Relaxed structures from a DFT study of the C vacancy at the Si core of the basal 30° Shockley partial in SiC (P63mc)

They can include metastable forms and reference structures, such as a clean host or a free molecule. Learned potentials proposed many of the starting structures, and made any amorphous part.

The defect in the perfect supercell (C447Si448), relaxed in r2SCAN:
895
Lattice="18.6574 -20.1532 -1.5388 18.6574 20.1532 1.5388 0 0 12.3107" pbc="T T T"
Si 17.663 -17.547 -0.144
C 17.734 -15.684 0.006
Si 21.296 -15.167 -0.012
Si 15.962 -15.089 0.003
C 21.31 -13.261 -0.01
C 15.977 -13.209 0
Si 14.203 -12.584 0
Si 19.542 -12.601 -0.001
Si 24.873 -12.603 -0.001
C 14.209 -10.693 0
C 19.545 -10.705 0
C 24.875 -10.708 -0.001
Si 10.658 -10.076 0
Si 15.989 -10.075 0
Si 21.321 -10.085 -0.002
Si 26.652 -10.081 0
C 10.661 -8.188 0
C 15.991 -8.187 0
C 21.323 -8.195 -0.001
C 26.653 -8.192 0
Si 7.109 -7.561 0
Si 12.438 -7.556 0
Si 17.769 -7.559 0
Si 23.1 -7.563 0
Si 28.43 -7.558 0
C 7.113 -5.667 0
C 12.441 -5.662 0
C 17.77 -5.664 0
C 23.101 -5.667 0
C 28.432 -5.663 0
Si 5.338 -5.046 0
Si 10.664 -5.04 0
Si 15.994 -5.039 0
Si 21.324 -5.043 0
Si 26.654 -5.041 0
Si 31.988 -5.033 0
C 5.342 -3.159 0
C 10.666 -3.151 0
C 15.995 -3.151 0
C 21.324 -3.153 0
C 26.655 -3.152 0
C 31.99 -3.144 0
Si 3.567 -2.533 0
Si 8.89 -2.522 0
Si 14.218 -2.519 0
Si 19.547 -2.521 0
Si 24.877 -2.522 0
Si 30.21 -2.517 0
C 3.571 -0.639 0
C 8.89 -0.627 0
C 14.218 -0.625 0
C 19.547 -0.626 0
C 24.876 -0.627 0
C 30.208 -0.623 0
C 35.64 -0.524 0
Si 5.345 -0.011 0
Si 10.666 -0.002 0
Si 15.994 -0.001 0
Si 21.323 -0.003 0
Si 26.652 -0.002 0
Si 31.984 0.006 0
C 18.64 -18.256 1.427
Si 20.425 -17.645 1.518
C 20.42 -15.753 1.539
C 15.088 -15.729 1.542
Si 18.647 -15.11 1.54
C 13.318 -13.221 1.539
C 18.653 -13.223 1.54
C 23.983 -13.236 1.536
Si 16.875 -12.591 1.539
Si 22.203 -12.615 1.532
C 11.546 -10.699 1.539
C 16.878 -10.698 1.539
C 22.207 -10.715 1.535
Si 13.323 -10.073 1.54
Si 18.657 -10.079 1.539
Si 23.985 -10.086 1.537
C 7.997 -8.191 1.539
C 13.326 -8.186 1.539
C 18.657 -8.191 1.538
C 23.987 -8.196 1.538
C 29.32 -8.188 1.539
Si 9.774 -7.558 1.539
Si 15.104 -7.557 1.539
Si 20.435 -7.562 1.538
Si 25.764 -7.562 1.538
C 9.777 -5.664 1.539
C 15.105 -5.662 1.539
C 20.436 -5.667 1.538
C 25.766 -5.666 1.539
C 31.098 -5.659 1.538
Si 8.001 -5.042 1.539
Si 13.329 -5.039 1.539
Si 18.659 -5.041 1.538
Si 23.989 -5.043 1.538
Si 29.32 -5.038 1.538
C 8.003 -3.154 1.539
C 13.33 -3.15 1.539
C 18.659 -3.152 1.538
C 23.989 -3.154 1.539
C 29.321 -3.149 1.538
Si 6.228 -2.526 1.54
Si 11.554 -2.52 1.539
Si 16.883 -2.52 1.539
Si 22.212 -2.522 1.538
Si 27.543 -2.52 1.538
Si 32.884 -2.507 1.534
C 6.229 -0.631 1.541
C 11.554 -0.625 1.539
C 16.882 -0.625 1.538
C 22.211 -0.627 1.539
C 27.541 -0.626 1.539
C 32.89 -0.613 1.53
Si 8.004 -0.004 1.54
Si 13.33 -0.001 1.539
Si 18.658 -0.002 1.538
Si 23.987 -0.003 1.539
Si 29.317 0 1.539
Si 34.672 0.026 1.531
C 8.001 1.884 1.54
C 13.328 1.888 1.539
C 18.657 1.887 1.539
C 23.985 1.886 1.539
C 29.306 1.889 1.541
C 34.593 1.906 1.537
Si 4.459 2.507 1.539
Si 9.776 2.517 1.539
Si 15.104 2.519 1.539
Si 20.433 2.518 1.539
Si 25.761 2.518 1.539
Si 31.077 2.524 1.543
C 4.433 4.399 1.535
C 9.772 4.412 1.539
C 15.103 4.414 1.539
C 20.432 4.413 1.539
C 25.761 4.413 1.539
C 31.084 4.419 1.541
Si 7.994 5.034 1.539
Si 13.326 5.038 1.539
Si 18.656 5.038 1.539
Si 23.984 5.036 1.539
Si 29.309 5.04 1.54
C 7.994 6.923 1.538
C 13.326 6.927 1.539
C 18.655 6.927 1.539
C 23.985 6.925 1.539
C 29.312 6.929 1.539
Si 11.549 7.558 1.539
Si 16.879 7.559 1.539
Si 22.208 7.556 1.539
Si 27.536 7.558 1.539
C 11.55 9.453 1.539
C 16.88 9.454 1.539
C 22.21 9.45 1.539
C 27.539 9.452 1.539
Si 13.327 10.079 1.539
Si 18.657 10.077 1.539
Si 23.987 10.073 1.539
C 13.329 11.969 1.539
C 18.658 11.966 1.539
C 23.99 11.96 1.539
Si 15.106 12.602 1.539
Si 20.436 12.593 1.539
C 15.108 14.5 1.539
C 20.44 14.487 1.539
Si 18.664 15.115 1.539
C 18.679 17.003 1.539
Si 16.927 17.682 1.539
C 0.941 -0.659 1.569
Si 2.707 -0.031 1.564
C 2.705 1.851 1.566
Si 17.76 -17.629 3.039
C 17.761 -15.739 3.074
Si 15.984 -15.111 3.077
Si 21.315 -15.125 3.075
C 15.987 -13.224 3.078
C 21.316 -13.236 3.076
Si 14.21 -12.593 3.078
Si 19.542 -12.598 3.078
Si 24.872 -12.602 3.076
C 14.212 -10.699 3.077
C 19.543 -10.704 3.079
C 24.874 -10.707 3.077
Si 10.659 -10.076 3.078
Si 15.99 -10.076 3.078
Si 21.321 -10.085 3.076
Si 26.652 -10.081 3.077
C 10.661 -8.188 3.078
C 15.992 -8.188 3.078
C 21.323 -8.195 3.077
C 26.653 -8.191 3.077
Si 7.109 -7.561 3.078
Si 12.438 -7.556 3.078
Si 17.769 -7.559 3.077
Si 23.1 -7.563 3.077
Si 28.43 -7.558 3.077
C 7.113 -5.667 3.078
C 12.441 -5.662 3.078
C 17.77 -5.664 3.077
C 23.101 -5.667 3.077
C 28.432 -5.663 3.077
Si 5.337 -5.045 3.078
Si 10.664 -5.04 3.078
Si 15.994 -5.039 3.078
Si 21.324 -5.043 3.077
Si 26.654 -5.041 3.077
Si 31.989 -5.033 3.075
C 5.342 -3.159 3.08
C 10.666 -3.151 3.078
C 15.995 -3.151 3.077
C 21.324 -3.154 3.077
C 26.655 -3.152 3.077
C 31.992 -3.143 3.074
Si 3.567 -2.532 3.084
Si 8.89 -2.522 3.078
Si 14.218 -2.519 3.078
Si 19.547 -2.521 3.077
Si 24.878 -2.522 3.077
Si 30.212 -2.517 3.076
C 3.581 -0.643 3.096
C 8.891 -0.627 3.079
C 14.218 -0.625 3.077
C 19.547 -0.626 3.077
C 24.876 -0.627 3.078
C 30.212 -0.622 3.075
C 35.546 -0.614 3.072
Si 0.006 0.005 3.055
Si 5.347 -0.008 3.085
Si 10.666 -0.002 3.078
Si 15.994 -0.001 3.077
Si 21.323 -0.003 3.078
Si 26.653 -0.002 3.078
Si 31.99 0.005 3.074
C 5.341 1.881 3.083
C 10.664 1.887 3.078
C 15.993 1.888 3.077
C 21.321 1.886 3.078
C 26.648 1.887 3.079
C 31.969 1.893 3.08
Si 7.113 2.515 3.08
Si 12.44 2.519 3.078
Si 17.769 2.519 3.077
Si 23.097 2.517 3.078
Si 28.422 2.519 3.08
Si 33.74 2.532 3.082
C 7.104 4.409 3.077
C 12.438 4.414 3.078
C 17.768 4.414 3.077
C 23.096 4.412 3.078
C 28.423 4.414 3.079
Si 5.323 5.029 3.075
Si 10.66 5.037 3.078
Si 15.991 5.038 3.078
Si 21.32 5.037 3.078
Si 26.648 5.037 3.078
Si 31.971 5.044 3.08
C 10.66 6.926 3.078
C 15.991 6.928 3.078
C 21.32 6.925 3.078
C 26.649 6.926 3.078
Si 8.882 7.555 3.077
Si 14.214 7.559 3.078
Si 19.544 7.557 3.078
Si 24.873 7.556 3.078
Si 30.2 7.561 3.078
C 8.884 9.45 3.077
C 14.215 9.454 3.078
C 19.545 9.452 3.078
C 24.875 9.45 3.078
Si 10.661 10.076 3.078
Si 15.992 10.079 3.077
Si 21.322 10.074 3.078
Si 26.651 10.075 3.078
C 15.993 11.969 3.077
C 21.324 11.962 3.078
Si 12.439 12.599 3.077
Si 17.77 12.598 3.077
Si 23.102 12.591 3.078
C 17.773 14.494 3.077
C 23.107 14.483 3.078
Si 16.001 15.13 3.072
Si 21.331 15.105 3.078
C 16.01 17.029 3.067
C 21.34 16.99 3.08
Si 19.566 17.616 3.084
C 18.649 -18.261 4.617
Si 20.428 -17.639 4.617
C 15.099 -15.735 4.617
C 20.428 -15.745 4.617
Si 18.651 -15.122 4.617
C 13.322 -13.225 4.617
C 18.652 -13.231 4.617
C 23.984 -13.234 4.616
Si 16.877 -12.595 4.617
Si 22.207 -12.604 4.616
C 11.547 -10.7 4.617
C 16.878 -10.701 4.616
C 22.209 -10.709 4.616
Si 13.324 -10.076 4.617
Si 18.656 -10.079 4.616
Si 23.986 -10.084 4.616
C 7.997 -8.19 4.617
C 13.326 -8.187 4.616
C 18.657 -8.19 4.616
C 23.988 -8.194 4.616
C 29.32 -8.188 4.616
Si 9.773 -7.558 4.617
Si 15.104 -7.557 4.616
Si 20.435 -7.563 4.616
Si 25.765 -7.561 4.616
C 9.776 -5.664 4.617
C 15.105 -5.663 4.616
C 20.436 -5.667 4.616
C 25.766 -5.666 4.616
C 31.1 -5.659 4.615
Si 8 -5.042 4.617
Si 13.329 -5.039 4.616
Si 18.659 -5.041 4.616
Si 23.989 -5.043 4.616
Si 29.321 -5.038 4.616
C 8.003 -3.154 4.617
C 13.331 -3.15 4.616
C 18.659 -3.152 4.616
C 23.989 -3.154 4.616
C 29.323 -3.149 4.615
Si 6.227 -2.524 4.618
Si 11.555 -2.52 4.617
Si 16.883 -2.52 4.616
Si 22.212 -2.522 4.616
Si 27.544 -2.52 4.616
Si 32.877 -2.514 4.615
C 0.887 -0.613 4.611
C 6.231 -0.63 4.622
C 11.555 -0.625 4.616
C 16.882 -0.625 4.616
C 22.211 -0.627 4.616
C 27.544 -0.625 4.616
C 32.877 -0.619 4.614
Si 2.669 -0.005 4.617
Si 8.004 -0.004 4.619
Si 13.33 -0.001 4.616
Si 18.658 -0.002 4.616
Si 23.988 -0.003 4.617
Si 29.321 0 4.616
Si 34.654 0.004 4.613
C 2.652 1.883 4.61
C 8 1.885 4.619
C 13.329 1.888 4.616
C 18.657 1.887 4.616
C 23.985 1.886 4.617
C 29.312 1.889 4.618
C 34.645 1.893 4.609
Si 4.436 2.512 4.613
Si 9.776 2.518 4.618
Si 15.105 2.519 4.616
Si 20.433 2.518 4.616
Si 25.76 2.518 4.617
Si 31.087 2.522 4.619
C 4.436 4.407 4.615
C 9.771 4.413 4.616
C 15.103 4.414 4.616
C 20.432 4.413 4.616
C 25.76 4.413 4.617
C 31.087 4.417 4.619
Si 7.992 5.034 4.616
Si 13.326 5.038 4.616
Si 18.656 5.038 4.616
Si 23.984 5.036 4.617
Si 29.311 5.039 4.618
C 7.993 6.923 4.616
C 13.326 6.927 4.616
C 18.655 6.927 4.616
C 23.984 6.925 4.617
C 29.313 6.927 4.617
Si 11.549 7.558 4.616
Si 16.879 7.559 4.616
Si 22.208 7.556 4.617
Si 27.537 7.557 4.617
C 11.55 9.453 4.616
C 16.879 9.454 4.616
C 22.21 9.451 4.617
C 27.54 9.452 4.617
Si 13.327 10.079 4.616
Si 18.657 10.077 4.616
Si 23.987 10.074 4.617
C 13.329 11.969 4.616
C 18.658 11.966 4.617
C 23.989 11.962 4.617
Si 15.106 12.603 4.614
Si 20.435 12.594 4.617
C 15.11 14.502 4.612
C 20.437 14.488 4.617
Si 18.661 15.114 4.618
C 18.662 17 4.618
Si 16.889 17.644 4.615
Si 17.76 -17.629 6.195
C 17.761 -15.739 6.16
Si 15.984 -15.111 6.157
Si 21.315 -15.125 6.158
C 15.987 -13.224 6.156
C 21.316 -13.236 6.156
Si 14.21 -12.593 6.156
Si 19.542 -12.598 6.155
Si 24.872 -12.602 6.156
C 14.212 -10.699 6.156
C 19.543 -10.704 6.154
C 24.874 -10.707 6.156
Si 10.659 -10.076 6.155
Si 15.99 -10.076 6.155
Si 21.321 -10.085 6.156
Si 26.652 -10.081 6.155
C 10.662 -8.188 6.155
C 15.992 -8.188 6.155
C 21.323 -8.195 6.156
C 26.654 -8.191 6.155
Si 7.108 -7.559 6.155
Si 12.438 -7.556 6.155
Si 17.769 -7.559 6.155
Si 23.1 -7.563 6.155
Si 28.431 -7.558 6.155
C 7.11 -5.665 6.155
C 12.441 -5.663 6.155
C 17.77 -5.664 6.155
C 23.101 -5.667 6.155
C 28.433 -5.662 6.155
Si 5.333 -5.042 6.155
Si 10.665 -5.04 6.155
Si 15.994 -5.039 6.155
Si 21.324 -5.043 6.155
Si 26.655 -5.041 6.155
Si 31.987 -5.035 6.155
C 5.335 -3.154 6.155
C 10.667 -3.151 6.155
C 15.995 -3.151 6.155
C 21.324 -3.154 6.155
C 26.656 -3.152 6.155
C 31.989 -3.145 6.155
Si 3.557 -2.522 6.156
Si 8.891 -2.522 6.155
Si 14.219 -2.519 6.155
Si 19.548 -2.521 6.155
Si 24.878 -2.522 6.155
Si 30.211 -2.517 6.155
C 3.556 -0.627 6.156
C 8.894 -0.627 6.155
C 14.218 -0.625 6.155
C 19.546 -0.626 6.155
C 24.877 -0.627 6.155
C 30.21 -0.622 6.155
C 35.539 -0.618 6.156
Si 0.001 0.004 6.156
Si 5.335 -0.006 6.155
Si 10.668 -0.002 6.155
Si 15.994 -0.001 6.155
Si 21.323 -0.003 6.155
Si 26.654 -0.002 6.155
Si 31.988 0.003 6.155
C 5.325 1.883 6.155
C 10.665 1.887 6.155
C 15.993 1.888 6.155
C 21.321 1.886 6.155
C 26.648 1.887 6.155
C 31.984 1.892 6.156
Si 7.105 2.515 6.155
Si 12.441 2.519 6.155
Si 17.769 2.519 6.155
Si 23.097 2.517 6.155
Si 28.423 2.519 6.155
Si 33.763 2.524 6.156
C 7.103 4.41 6.155
C 12.438 4.414 6.155
C 17.768 4.414 6.155
C 23.096 4.412 6.155
C 28.423 4.414 6.155
Si 5.325 5.03 6.155
Si 10.66 5.037 6.155
Si 15.991 5.038 6.155
Si 21.32 5.037 6.155
Si 26.648 5.037 6.155
Si 31.978 5.04 6.156
C 10.659 6.926 6.155
C 15.991 6.928 6.155
C 21.32 6.925 6.155
C 26.649 6.926 6.155
Si 8.882 7.555 6.155
Si 14.214 7.559 6.155
Si 19.544 7.557 6.155
Si 24.873 7.556 6.155
Si 30.202 7.559 6.155
C 8.883 9.45 6.155
C 14.214 9.454 6.155
C 19.544 9.452 6.155
C 24.875 9.45 6.156
Si 10.661 10.076 6.155
Si 15.991 10.079 6.155
Si 21.322 10.075 6.155
Si 26.651 10.075 6.156
C 15.992 11.969 6.154
C 21.323 11.963 6.156
Si 12.44 12.599 6.155
Si 17.77 12.598 6.156
Si 23.1 12.593 6.156
C 17.771 14.492 6.156
C 23.102 14.488 6.155
Si 15.996 15.121 6.154
Si 21.325 15.112 6.156
C 15.998 17.01 6.154
C 21.325 17 6.157
Si 19.549 17.639 6.153
Si 20.426 -17.645 7.716
C 20.42 -15.753 7.695
C 15.088 -15.729 7.692
Si 18.647 -15.11 7.693
C 13.318 -13.221 7.694
C 18.653 -13.224 7.693
C 23.983 -13.236 7.696
Si 16.875 -12.591 7.694
Si 22.203 -12.615 7.7
C 11.546 -10.699 7.694
C 16.878 -10.698 7.694
C 22.207 -10.715 7.697
Si 13.323 -10.074 7.694
Si 18.657 -10.079 7.694
Si 23.985 -10.086 7.695
C 7.997 -8.19 7.694
C 13.326 -8.186 7.694
C 18.657 -8.191 7.694
C 23.987 -8.195 7.694
C 29.32 -8.188 7.694
Si 9.773 -7.558 7.694
Si 15.104 -7.557 7.694
Si 20.435 -7.562 7.694
Si 25.764 -7.562 7.694
C 9.776 -5.664 7.694
C 15.105 -5.662 7.694
C 20.436 -5.667 7.694
C 25.766 -5.666 7.694
C 31.1 -5.659 7.695
Si 8 -5.042 7.694
Si 13.329 -5.039 7.694
Si 18.659 -5.041 7.694
Si 23.989 -5.043 7.694
Si 29.321 -5.038 7.695
C 8.003 -3.153 7.693
C 13.331 -3.15 7.694
C 18.659 -3.152 7.694
C 23.989 -3.154 7.694
C 29.323 -3.149 7.695
Si 6.227 -2.524 7.692
Si 11.554 -2.52 7.694
Si 16.883 -2.52 7.694
Si 22.212 -2.522 7.694
Si 27.544 -2.52 7.694
Si 32.877 -2.514 7.696
C 0.887 -0.613 7.7
C 6.231 -0.63 7.689
C 11.555 -0.625 7.694
C 16.882 -0.625 7.694
C 22.211 -0.627 7.694
C 27.544 -0.625 7.695
C 32.877 -0.619 7.697
Si 2.669 -0.005 7.695
Si 8.004 -0.004 7.691
Si 13.33 -0.001 7.694
Si 18.658 -0.002 7.694
Si 23.988 -0.003 7.694
Si 29.321 0 7.695
Si 34.654 0.004 7.699
C 2.652 1.883 7.701
C 8 1.885 7.691
C 13.329 1.888 7.694
C 18.657 1.887 7.694
C 23.985 1.886 7.694
C 29.313 1.889 7.693
C 34.645 1.893 7.703
Si 4.436 2.512 7.698
Si 9.776 2.518 7.693
Si 15.105 2.519 7.694
Si 20.433 2.518 7.694
Si 25.76 2.518 7.694
Si 31.087 2.522 7.692
C 4.436 4.407 7.696
C 9.771 4.413 7.694
C 15.103 4.415 7.694
C 20.432 4.413 7.694
C 25.76 4.413 7.694
C 31.087 4.417 7.693
Si 7.992 5.034 7.694
Si 13.326 5.038 7.694
Si 18.656 5.038 7.694
Si 23.984 5.036 7.694
Si 29.311 5.039 7.693
C 7.993 6.923 7.694
C 13.325 6.927 7.694
C 18.655 6.927 7.694
C 23.984 6.925 7.694
C 29.313 6.927 7.694
Si 11.548 7.558 7.694
Si 16.879 7.559 7.694
Si 22.208 7.556 7.694
Si 27.537 7.557 7.694
C 11.549 9.453 7.694
C 16.879 9.454 7.694
C 22.21 9.451 7.694
C 27.54 9.452 7.694
Si 13.326 10.078 7.694
Si 18.657 10.076 7.694
Si 23.987 10.074 7.694
C 13.328 11.968 7.694
C 18.658 11.965 7.694
C 23.988 11.963 7.694
Si 15.105 12.6 7.694
Si 20.435 12.595 7.694
C 15.107 14.496 7.694
C 20.436 14.489 7.694
Si 18.661 15.118 7.694
C 18.662 17.009 7.694
Si 16.885 17.641 7.694
C 18.64 -18.256 7.807
C 17.734 -15.684 9.228
Si 21.296 -15.167 9.245
Si 15.962 -15.089 9.231
C 21.31 -13.261 9.243
C 15.977 -13.209 9.233
Si 14.203 -12.584 9.233
Si 19.542 -12.601 9.234
Si 24.873 -12.603 9.234
C 14.209 -10.693 9.233
C 19.545 -10.705 9.232
C 24.875 -10.708 9.233
Si 10.658 -10.076 9.233
Si 15.989 -10.075 9.233
Si 21.321 -10.085 9.234
Si 26.652 -10.081 9.233
C 10.661 -8.188 9.233
C 15.992 -8.187 9.233
C 21.323 -8.195 9.233
C 26.653 -8.192 9.233
Si 7.109 -7.56 9.233
Si 12.438 -7.556 9.232
Si 17.769 -7.559 9.233
Si 23.1 -7.563 9.233
Si 28.431 -7.558 9.233
C 7.113 -5.667 9.232
C 12.441 -5.662 9.232
C 17.77 -5.664 9.233
C 23.101 -5.667 9.233
C 28.432 -5.663 9.233
Si 5.337 -5.045 9.232
Si 10.664 -5.04 9.233
Si 15.994 -5.039 9.233
Si 21.324 -5.043 9.233
Si 26.654 -5.041 9.233
Si 31.989 -5.033 9.235
C 5.342 -3.159 9.231
C 10.666 -3.151 9.233
C 15.995 -3.151 9.233
C 21.324 -3.153 9.232
C 26.655 -3.152 9.233
C 31.992 -3.143 9.237
Si 3.567 -2.532 9.227
Si 8.89 -2.522 9.232
Si 14.218 -2.519 9.233
Si 19.547 -2.521 9.233
Si 24.878 -2.522 9.233
Si 30.212 -2.517 9.235
C 3.581 -0.643 9.215
C 8.891 -0.627 9.232
C 14.218 -0.625 9.233
C 19.547 -0.626 9.233
C 24.876 -0.627 9.233
C 30.212 -0.622 9.236
C 35.546 -0.614 9.239
Si 5.347 -0.008 9.226
Si 10.666 -0.002 9.232
Si 15.994 -0.001 9.233
Si 21.323 -0.003 9.233
Si 26.652 -0.002 9.233
Si 31.99 0.005 9.237
C 5.341 1.881 9.228
C 10.664 1.887 9.232
C 15.993 1.888 9.233
C 21.321 1.886 9.233
C 26.648 1.887 9.232
C 31.969 1.893 9.231
Si 7.113 2.515 9.23
Si 12.44 2.519 9.232
Si 17.769 2.519 9.233
Si 23.097 2.517 9.233
Si 28.422 2.519 9.231
Si 33.74 2.532 9.229
C 7.104 4.409 9.234
C 12.438 4.414 9.233
C 17.768 4.414 9.233
C 23.096 4.412 9.233
C 28.423 4.414 9.232
Si 5.323 5.029 9.236
Si 10.66 5.037 9.233
Si 15.991 5.038 9.233
Si 21.32 5.037 9.233
Si 26.648 5.037 9.232
Si 31.971 5.044 9.231
C 10.66 6.926 9.233
C 15.991 6.928 9.233
C 21.32 6.925 9.233
C 26.649 6.926 9.233
Si 8.882 7.555 9.233
Si 14.214 7.559 9.233
Si 19.544 7.557 9.233
Si 24.873 7.556 9.232
Si 30.2 7.561 9.232
C 8.884 9.45 9.233
C 14.215 9.454 9.233
C 19.544 9.452 9.233
C 24.875 9.45 9.232
Si 10.661 10.076 9.233
Si 15.991 10.079 9.233
Si 21.322 10.075 9.233
Si 26.651 10.075 9.232
C 15.992 11.969 9.234
C 21.323 11.963 9.233
Si 12.44 12.599 9.233
Si 17.77 12.598 9.232
Si 23.1 12.593 9.233
C 17.771 14.492 9.232
C 23.102 14.488 9.233
Si 15.996 15.121 9.234
Si 21.325 15.112 9.232
C 15.998 17.01 9.235
C 21.325 17 9.232
Si 19.549 17.639 9.236
Si 0.006 0.005 9.256
Si 17.664 -17.548 9.38
C 0.941 -0.66 10.742
Si 2.706 -0.031 10.748
C 2.705 1.851 10.746
Si 20.432 -17.865 10.772
C 20.371 -15.859 10.772
C 15.083 -15.727 10.772
Si 18.637 -15.112 10.772
C 13.316 -13.219 10.772
C 18.655 -13.224 10.772
C 23.984 -13.237 10.772
Si 16.874 -12.591 10.772
Si 22.204 -12.615 10.772
C 11.545 -10.698 10.772
C 16.879 -10.698 10.772
C 22.208 -10.715 10.772
Si 13.321 -10.072 10.772
Si 18.657 -10.08 10.772
Si 23.985 -10.086 10.772
C 7.997 -8.191 10.772
C 13.325 -8.185 10.772
C 18.658 -8.191 10.772
C 23.987 -8.195 10.771
C 29.32 -8.188 10.772
Si 9.774 -7.558 10.772
Si 15.103 -7.556 10.772
Si 20.435 -7.562 10.771
Si 25.764 -7.562 10.771
C 9.777 -5.664 10.772
C 15.105 -5.662 10.772
C 20.436 -5.666 10.771
C 25.766 -5.666 10.771
C 31.098 -5.659 10.772
Si 8.001 -5.042 10.771
Si 13.329 -5.039 10.772
Si 18.659 -5.041 10.771
Si 23.989 -5.043 10.771
Si 29.32 -5.038 10.772
C 8.003 -3.154 10.771
C 13.33 -3.15 10.772
C 18.659 -3.152 10.771
C 23.989 -3.154 10.771
C 29.321 -3.149 10.772
Si 6.228 -2.526 10.771
Si 11.554 -2.52 10.772
Si 16.883 -2.52 10.772
Si 22.212 -2.522 10.771
Si 27.543 -2.52 10.772
Si 32.883 -2.507 10.777
C 6.229 -0.631 10.769
C 11.554 -0.625 10.772
C 16.882 -0.625 10.772
C 22.211 -0.627 10.771
C 27.541 -0.626 10.772
C 32.89 -0.613 10.781
Si 8.004 -0.004 10.771
Si 13.329 -0.001 10.772
Si 18.658 -0.002 10.772
Si 23.987 -0.003 10.771
Si 29.317 0 10.772
Si 34.672 0.026 10.78
C 8.001 1.884 10.77
C 13.328 1.888 10.771
C 18.657 1.887 10.772
C 23.985 1.886 10.771
C 29.306 1.889 10.77
C 34.593 1.906 10.775
Si 4.459 2.507 10.771
Si 9.776 2.517 10.771
Si 15.104 2.519 10.771
Si 20.433 2.518 10.772
Si 25.761 2.518 10.771
Si 31.077 2.524 10.769
C 4.433 4.399 10.776
C 9.772 4.412 10.772
C 15.103 4.414 10.772
C 20.432 4.413 10.772
C 25.76 4.413 10.771
C 31.084 4.419 10.771
Si 7.994 5.034 10.772
Si 13.326 5.038 10.772
Si 18.656 5.038 10.772
Si 23.984 5.036 10.771
Si 29.309 5.04 10.771
C 7.994 6.923 10.772
C 13.326 6.927 10.772
C 18.655 6.927 10.772
C 23.985 6.925 10.771
C 29.311 6.929 10.771
Si 11.549 7.558 10.772
Si 16.879 7.559 10.772
Si 22.208 7.556 10.771
Si 27.536 7.558 10.771
C 11.55 9.453 10.772
C 16.879 9.454 10.772
C 22.21 9.451 10.771
C 27.539 9.452 10.771
Si 13.327 10.079 10.772
Si 18.657 10.077 10.772
Si 23.987 10.074 10.771
C 13.329 11.969 10.772
C 18.658 11.966 10.772
C 23.989 11.961 10.771
Si 15.106 12.603 10.774
Si 20.435 12.594 10.771
C 15.11 14.502 10.777
C 20.438 14.488 10.772
Si 18.661 15.113 10.77
C 18.662 17 10.771
Si 16.888 17.644 10.774
Si 0.222 0.056 12.31
C 5.343 1.877 12.311
C 10.664 1.887 12.311
C 15.992 1.888 12.31
C 21.321 1.886 12.31
C 26.648 1.887 12.311
C 31.949 1.894 12.311
Si 7.115 2.513 12.311
Si 12.44 2.519 12.31
Si 17.769 2.519 12.31
Si 23.097 2.517 12.31
Si 28.422 2.52 12.311
Si 33.708 2.531 12.311
C 7.105 4.408 12.311
C 12.438 4.414 12.311
C 17.768 4.414 12.31
C 23.097 4.412 12.31
C 28.423 4.415 12.311
Si 5.325 5.027 12.311
Si 10.661 5.037 12.311
Si 15.991 5.038 12.31
Si 21.32 5.037 12.31
Si 26.647 5.037 12.311
Si 31.967 5.047 12.311
C 10.66 6.926 12.311
C 15.991 6.927 12.311
C 21.32 6.925 12.31
C 26.648 6.926 12.311
Si 8.883 7.555 12.31
Si 14.214 7.559 12.311
Si 19.544 7.557 12.31
Si 24.873 7.556 12.31
Si 30.198 7.562 12.311
C 8.884 9.45 12.31
C 14.215 9.454 12.311
C 19.545 9.452 12.311
C 24.875 9.45 12.31
Si 10.661 10.076 12.31
Si 15.992 10.079 12.311
Si 21.322 10.074 12.31
Si 26.651 10.075 12.31
C 15.993 11.969 12.311
C 21.324 11.962 12.31
Si 12.439 12.599 12.311
Si 17.77 12.598 12.311
Si 23.102 12.591 12.31
C 17.773 14.494 12.312
C 23.107 14.483 12.31
Si 16.001 15.13 12.317
Si 21.331 15.105 12.31
C 16.01 17.029 12.322
C 21.34 16.99 12.308
Si 19.566 17.616 12.305
